Relaxed structures from a DFT study of F on Se's site in free-standing monolayer 1T-ZrSe2

They can include metastable forms and reference structures, such as a clean host or a free molecule. Learned potentials proposed many of the starting structures, and made any amorphous part.

A slab (FSe127Zr64, charge +1), relaxed in r2SCAN+rVV10:
192
Lattice="30.3431 0 0 -15.1715 26.2779 0 0 0 19" pbc="T T F"
Se 1.944 1.063 7.764
Se 28.397 1.065 7.768
Se -0.003 4.434 7.763
Se 5.733 1.11 7.939
Se 24.61 1.111 7.942
Se 3.822 4.395 7.875
Se 26.526 4.392 7.886
Se -1.933 7.693 7.939
Se 1.932 7.693 7.935
Se -11.37 24.042 7.941
Se 11.371 24.042 7.942
Se 15.171 24.062 7.888
Se 9.5 1.102 8.029
Se 20.844 1.102 8.032
Se 7.592 4.39 8.013
Se 22.753 4.39 8.018
Se 5.702 7.663 8.011
Se 24.642 7.663 8.017
Se -3.809 10.96 8.031
Se -0.001 10.966 8.003
Se 3.808 10.96 8.025
Se -9.48 20.785 8.032
Se 9.48 20.785 8.029
Se 13.282 20.794 8.016
Se 17.062 20.794 8.017
Se -7.571 24.078 8.007
Se 7.571 24.08 8.007
Se 13.281 1.103 8.069
Se 17.063 1.103 8.07
Se 11.385 4.389 8.066
Se 15.172 4.388 8.088
Se 18.959 4.389 8.069
Se 9.492 7.669 8.07
Se 13.279 7.668 8.099
Se 17.065 7.669 8.101
Se 20.853 7.669 8.075
Se 7.598 10.949 8.063
Se 11.385 10.949 8.097
Se 15.172 10.949 8.108
Se 18.96 10.95 8.102
Se 22.747 10.949 8.07
Se -5.699 14.235 8.071
Se -1.901 14.241 8.054
Se 1.899 14.241 8.051
Se 5.699 14.235 8.065
Se 9.49 14.23 8.083
Se 13.278 14.229 8.098
Se 17.067 14.229 8.101
Se 20.854 14.23 8.089
Se -7.59 17.51 8.072
Se -3.796 17.518 8.071
Se -0.001 17.52 8.07
Se 3.794 17.518 8.067
Se 7.59 17.51 8.066
Se 11.384 17.51 8.065
Se 15.173 17.509 8.072
Se 18.96 17.51 8.069
Se -5.685 20.797 8.056
Se -1.896 20.802 8.072
Se 1.895 20.803 8.07
Se 5.685 20.797 8.053
Se -3.785 24.087 8.055
Se 0 24.09 8.07
Se 3.785 24.088 8.054
Zr 1.933 3.305 9.258
Zr 28.416 3.301 9.276
Zr 15.171 26.246 9.28
Zr 3.788 0.003 9.407
Zr 26.555 0.003 9.409
Zr 0 6.563 9.404
Zr 5.707 3.271 9.538
Zr 24.638 3.272 9.543
Zr -3.79 6.588 9.54
Zr 3.79 6.591 9.536
Zr -13.258 22.987 9.541
Zr 13.257 22.987 9.541
Zr 11.379 -0.002 9.616
Zr 15.172 -0.001 9.637
Zr 18.965 -0.002 9.617
Zr 9.49 3.284 9.6
Zr 13.277 3.284 9.645
Zr 17.066 3.284 9.646
Zr 20.853 3.284 9.604
Zr 7.582 6.567 9.606
Zr 22.761 6.567 9.612
Zr -5.692 9.861 9.603
Zr -1.888 9.858 9.556
Zr 1.888 9.859 9.552
Zr 5.693 9.862 9.597
Zr 9.483 9.852 9.649
Zr -7.586 13.141 9.647
Zr -3.791 13.139 9.618
Zr 0 13.145 9.605
Zr 3.791 13.14 9.612
Zr 7.587 13.141 9.64
Zr -9.481 16.423 9.647
Zr -5.688 16.424 9.639
Zr -1.897 16.425 9.634
Zr 1.897 16.425 9.631
Zr 5.689 16.424 9.633
Zr 9.481 16.422 9.642
Zr 13.278 16.425 9.649
Zr -11.375 19.703 9.604
Zr -7.584 19.71 9.619
Zr -3.792 19.707 9.636
Zr 0 19.708 9.637
Zr 3.792 19.707 9.631
Zr 7.585 19.709 9.615
Zr 11.374 19.703 9.601
Zr 15.171 19.714 9.609
Zr -9.475 22.998 9.559
Zr -5.683 22.989 9.609
Zr -1.894 22.993 9.634
Zr 1.895 22.993 9.633
Zr 5.684 22.989 9.607
Zr 9.475 22.998 9.558
Zr -7.585 26.268 9.556
Zr 7.586 26.268 9.559
Zr 11.377 6.572 9.65
Zr 15.171 6.57 9.669
Zr 18.966 6.571 9.653
Zr 13.275 9.855 9.671
Zr 17.068 9.854 9.674
Zr 20.86 9.852 9.653
Zr 11.38 13.139 9.665
Zr 15.172 13.139 9.672
Zr 18.964 13.139 9.67
Zr 17.065 16.425 9.653
F -0.004 2.185 10.044
Se 3.654 2.205 10.971
Se 26.688 2.201 10.979
Se -1.836 5.35 10.976
Se 1.84 5.347 10.969
Se -13.353 25.297 10.979
Se 13.353 25.295 10.98
Se 7.532 2.186 11.13
Se 22.81 2.185 11.134
Se 5.639 5.446 11.111
Se 24.704 5.446 11.118
Se -3.761 8.715 11.131
Se 0.002 8.683 11.069
Se 3.763 8.715 11.126
Se -11.402 21.947 11.133
Se 11.401 21.945 11.132
Se 15.172 21.955 11.117
Se -9.547 25.222 11.072
Se 9.547 25.219 11.074
Se 11.353 2.189 11.187
Se 15.171 2.188 11.208
Se 18.989 2.188 11.189
Se 9.454 5.46 11.182
Se 13.265 5.467 11.218
Se 17.077 5.467 11.22
Se 20.888 5.46 11.186
Se 7.559 8.743 11.18
Se 22.784 8.743 11.186
Se 11.365 8.752 11.223
Se 15.171 8.756 11.237
Se 18.977 8.752 11.226
Se -5.674 12.022 11.189
Se -1.889 12.011 11.157
Se 1.891 12.011 11.154
Se 5.675 12.022 11.183
Se 9.47 12.04 11.215
Se 13.271 12.046 11.235
Se 17.07 12.046 11.237
Se 20.872 12.039 11.22
Se -7.584 15.33 11.21
Se -3.791 15.317 11.195
Se 0.001 15.312 11.189
Se 3.792 15.317 11.191
Se 7.584 15.329 11.204
Se 11.376 15.341 11.216
Se 15.17 15.344 11.224
Se 18.966 15.341 11.22
Se -9.494 18.636 11.19
Se -5.698 18.62 11.197
Se -1.899 18.611 11.202
Se 1.9 18.611 11.2
Se 5.698 18.619 11.192
Se 9.493 18.635 11.186
Se 13.276 18.644 11.183
Se 17.066 18.644 11.185
Se -7.61 21.92 11.161
Se -3.806 21.906 11.192
Se 0.001 21.901 11.201
Se 3.806 21.905 11.19
Se 7.61 21.918 11.158
Se -5.72 25.195 11.159
Se -1.906 25.188 11.195
Se 1.906 25.187 11.194
Se 5.72 25.192 11.159

A slab (FSe71Zr36, net moment 1 μB), relaxed in rev-vdW-DF2:
108
Lattice="22.6628 0 0 -11.3314 19.6266 0 0 0 19" pbc="T T F"
Se 1.939 1.061 7.766
Se 20.725 1.061 7.764
Se 0.001 4.419 7.764
Se 5.708 1.115 7.932
Se 16.955 1.115 7.932
Se 3.811 4.381 7.885
Se 18.85 4.383 7.884
Se -1.931 7.657 7.933
Se 1.931 7.657 7.931
Se -7.554 17.397 7.933
Se 7.556 17.397 7.931
Se 11.332 17.407 7.886
Se 9.451 1.108 7.999
Se 13.212 1.108 7.997
Se 7.559 4.378 8.011
Se 11.331 4.379 8.034
Se 15.104 4.378 8.011
Se 5.682 7.628 8.012
Se 16.981 7.628 8.012
Se -3.797 10.902 7.999
Se 0 10.91 7.974
Se 3.797 10.902 7.997
Se 7.569 10.895 8.035
Se 15.094 10.895 8.036
Se -5.677 14.159 8
Se -1.891 14.173 7.99
Se 1.891 14.173 7.991
Se 5.677 14.159 7.998
Se 9.455 14.163 8.013
Se 13.208 14.163 8.012
Se -3.772 17.442 7.974
Se 0 17.448 7.989
Se 3.772 17.443 7.974
Se 9.449 7.636 8.059
Se 13.214 7.636 8.061
Se 11.332 10.897 8.059
Zr 1.933 3.296 9.289
Zr 20.729 3.297 9.287
Zr 11.334 19.578 9.292
Zr 3.772 0.003 9.417
Zr 18.893 0.005 9.414
Zr 0.001 6.535 9.415
Zr 5.688 3.257 9.565
Zr 9.451 3.269 9.602
Zr 13.212 3.268 9.603
Zr 16.974 3.259 9.564
Zr 7.554 6.541 9.633
Zr 15.109 6.542 9.633
Zr -3.777 6.567 9.565
Zr 3.778 6.567 9.564
Zr -5.668 9.821 9.604
Zr -1.878 9.818 9.555
Zr 1.879 9.818 9.554
Zr 5.668 9.821 9.603
Zr -7.548 13.079 9.605
Zr -3.773 13.086 9.579
Zr 0.001 13.087 9.575
Zr 3.775 13.086 9.578
Zr 7.55 13.08 9.603
Zr 11.331 13.086 9.633
Zr -9.422 16.343 9.565
Zr 9.423 16.345 9.564
Zr -5.656 16.361 9.555
Zr -1.885 16.353 9.575
Zr 1.887 16.353 9.574
Zr 5.658 16.362 9.555
Zr -3.776 19.614 9.554
Zr 0.001 19.622 9.577
Zr 3.779 19.614 9.553
Zr 11.332 6.546 9.651
Zr 9.446 9.811 9.65
Zr 13.217 9.812 9.652
F 0.003 2.18 10.072
Se 3.644 2.192 11.015
Se 19.022 2.191 11.012
Se -1.83 5.329 11.013
Se 1.831 5.33 11.012
Se -9.519 18.647 11.015
Se 9.52 18.647 11.013
Se 0.001 8.658 11.094
Se -5.72 18.568 11.094
Se 5.722 18.568 11.094
Se 7.516 2.169 11.158
Se 11.332 2.171 11.185
Se 15.148 2.169 11.158
Se 5.622 5.426 11.158
Se 9.432 5.433 11.21
Se 13.232 5.434 11.212
Se 17.041 5.426 11.157
Se -3.747 8.694 11.159
Se 3.749 8.693 11.158
Se 7.534 8.721 11.212
Se 11.332 8.722 11.236
Se 15.13 8.721 11.213
Se -5.657 11.998 11.186
Se -1.884 11.979 11.154
Se 1.886 11.979 11.155
Se 5.658 11.997 11.184
Se 9.434 12.012 11.212
Se 13.23 12.012 11.211
Se -7.563 15.303 11.159
Se -3.786 15.275 11.156
Se 0.001 15.265 11.159
Se 3.788 15.275 11.155
Se 7.565 15.303 11.158
Se 11.332 15.315 11.16
Se -1.902 18.54 11.155
Se 1.903 18.539 11.153

A slab (FSe127Zr64, net moment 1 μB), relaxed in r2SCAN+rVV10:
192
Lattice="30.3431 0 0 -15.1715 26.2779 0 0 0 19" pbc="T T F"
Se 1.944 1.068 7.774
Se 28.399 1.067 7.774
Se 0 4.435 7.774
Se 5.729 1.112 7.942
Se 24.614 1.111 7.945
Se 3.815 4.393 7.891
Se 26.526 4.394 7.89
Se -1.93 7.691 7.945
Se 1.93 7.691 7.944
Se -11.373 24.046 7.941
Se 11.373 24.046 7.943
Se 15.171 24.063 7.89
Se 9.495 1.105 8.023
Se 20.849 1.104 8.023
Se 7.587 4.39 8.014
Se 22.756 4.389 8.014
Se 5.698 7.661 8.017
Se 24.645 7.661 8.014
Se -3.807 10.955 8.024
Se 0 10.961 8.004
Se 3.807 10.955 8.024
Se -1.899 14.236 8.038
Se 1.9 14.236 8.039
Se -3.796 17.516 8.048
Se 0 17.518 8.046
Se 3.796 17.517 8.049
Se -9.484 20.788 8.023
Se -5.689 20.799 8.035
Se -1.897 20.803 8.046
Se 1.897 20.803 8.046
Se 5.689 20.799 8.039
Se 9.484 20.788 8.024
Se 13.282 20.798 8.016
Se 17.06 20.797 8.013
Se -7.576 24.082 8
Se -3.789 24.09 8.035
Se 0 24.092 8.048
Se 3.79 24.09 8.037
Se 7.575 24.082 8.003
Se 13.279 1.105 8.051
Se 17.065 1.104 8.053
Se 11.38 4.39 8.059
Se 15.172 4.389 8.071
Se 18.963 4.389 8.058
Se 9.488 7.668 8.066
Se 13.276 7.669 8.089
Se 17.066 7.668 8.086
Se 20.855 7.668 8.065
Se 7.595 10.946 8.06
Se 11.382 10.949 8.088
Se 15.171 10.949 8.096
Se 18.96 10.949 8.086
Se 22.749 10.946 8.058
Se -5.699 14.232 8.054
Se 5.699 14.232 8.054
Se 9.489 14.23 8.074
Se 13.277 14.23 8.087
Se 17.065 14.231 8.088
Se 20.853 14.229 8.071
Se -7.593 17.511 8.051
Se 7.592 17.511 8.053
Se 11.386 17.513 8.059
Se 15.171 17.512 8.065
Se 18.956 17.512 8.058
Zr 1.928 3.301 9.282
Zr 28.414 3.304 9.28
Zr 15.173 26.243 9.282
Zr 3.789 0.002 9.417
Zr 26.556 0.003 9.418
Zr 0 6.563 9.418
Zr 5.705 3.272 9.545
Zr 24.637 3.272 9.546
Zr -3.79 6.59 9.546
Zr 3.79 6.588 9.546
Zr -13.257 22.986 9.544
Zr 13.258 22.987 9.545
Zr 11.378 -0.002 9.603
Zr 15.172 -0.001 9.617
Zr 18.965 -0.002 9.605
Zr 9.49 3.284 9.599
Zr 13.277 3.284 9.631
Zr 17.066 3.284 9.631
Zr 20.853 3.284 9.599
Zr 7.581 6.566 9.609
Zr 11.376 6.571 9.644
Zr 18.967 6.571 9.642
Zr 22.762 6.567 9.609
Zr -5.692 9.862 9.599
Zr -1.888 9.858 9.558
Zr 1.888 9.857 9.558
Zr 5.692 9.861 9.6
Zr 9.482 9.851 9.645
Zr 20.861 9.851 9.642
Zr -7.586 13.141 9.631
Zr -3.791 13.139 9.605
Zr 0 13.145 9.597
Zr 3.791 13.139 9.605
Zr 7.587 13.141 9.632
Zr -9.481 16.423 9.63
Zr -5.688 16.424 9.617
Zr -1.897 16.425 9.612
Zr 1.897 16.425 9.612
Zr 5.689 16.424 9.619
Zr 9.481 16.422 9.632
Zr 13.278 16.425 9.643
Zr 17.065 16.425 9.643
Zr -11.374 19.703 9.598
Zr -7.584 19.71 9.603
Zr -3.792 19.707 9.611
Zr 0 19.708 9.612
Zr 3.792 19.707 9.612
Zr 7.585 19.71 9.605
Zr 11.375 19.703 9.599
Zr 15.172 19.715 9.608
Zr -9.475 22.998 9.555
Zr -5.684 22.99 9.594
Zr -1.895 22.993 9.611
Zr 1.895 22.993 9.612
Zr 5.685 22.99 9.597
Zr 9.476 22.999 9.558
Zr -7.586 26.269 9.555
Zr 7.587 26.269 9.558
Zr 15.171 6.57 9.655
Zr 13.275 9.854 9.661
Zr 17.068 9.854 9.66
Zr 11.38 13.138 9.656
Zr 15.172 13.139 9.66
Zr 18.964 13.139 9.655
F 0.002 2.188 10.058
Se 3.657 2.202 10.987
Se 26.687 2.202 10.986
Se -1.839 5.349 10.986
Se 1.84 5.349 10.986
Se -13.354 25.294 10.986
Se 13.355 25.294 10.986
Se 7.537 2.184 11.132
Se 22.808 2.184 11.133
Se 5.642 5.446 11.123
Se 24.702 5.447 11.121
Se -3.763 8.718 11.134
Se 0 8.689 11.079
Se 3.765 8.718 11.134
Se -11.398 21.944 11.131
Se 11.401 21.943 11.133
Se 15.173 21.953 11.122
Se -9.542 25.217 11.076
Se 9.544 25.218 11.079
Se 11.358 2.186 11.18
Se 15.172 2.185 11.192
Se 18.986 2.186 11.181
Se 9.459 5.46 11.182
Se 13.268 5.465 11.209
Se 17.077 5.465 11.207
Se 20.885 5.46 11.182
Se 7.562 8.745 11.184
Se 22.782 8.745 11.183
Se 11.368 8.752 11.216
Se 15.172 8.755 11.226
Se 18.977 8.752 11.214
Se -5.676 12.027 11.181
Se -1.89 12.017 11.153
Se 1.891 12.017 11.154
Se 5.676 12.027 11.18
Se 9.471 12.041 11.21
Se 13.273 12.046 11.225
Se 17.072 12.046 11.226
Se 20.873 12.041 11.207
Se -7.582 15.33 11.192
Se -3.791 15.322 11.179
Se 0.001 15.318 11.173
Se 3.791 15.321 11.179
Se 7.583 15.331 11.194
Se 11.376 15.34 11.209
Se 15.172 15.342 11.215
Se 18.968 15.34 11.208
Se -9.489 18.634 11.18
Se -5.694 18.619 11.176
Se -1.898 18.613 11.179
Se 1.898 18.612 11.179
Se 5.695 18.619 11.179
Se 9.491 18.633 11.18
Se 13.276 18.642 11.183
Se 17.069 18.641 11.181
Se -7.606 21.917 11.151
Se -3.802 21.904 11.171
Se 0 21.9 11.179
Se 3.803 21.903 11.173
Se 7.607 21.917 11.154
Se -5.715 25.191 11.151
Se -1.903 25.184 11.176
Se 1.904 25.184 11.179
Se 5.716 25.191 11.153
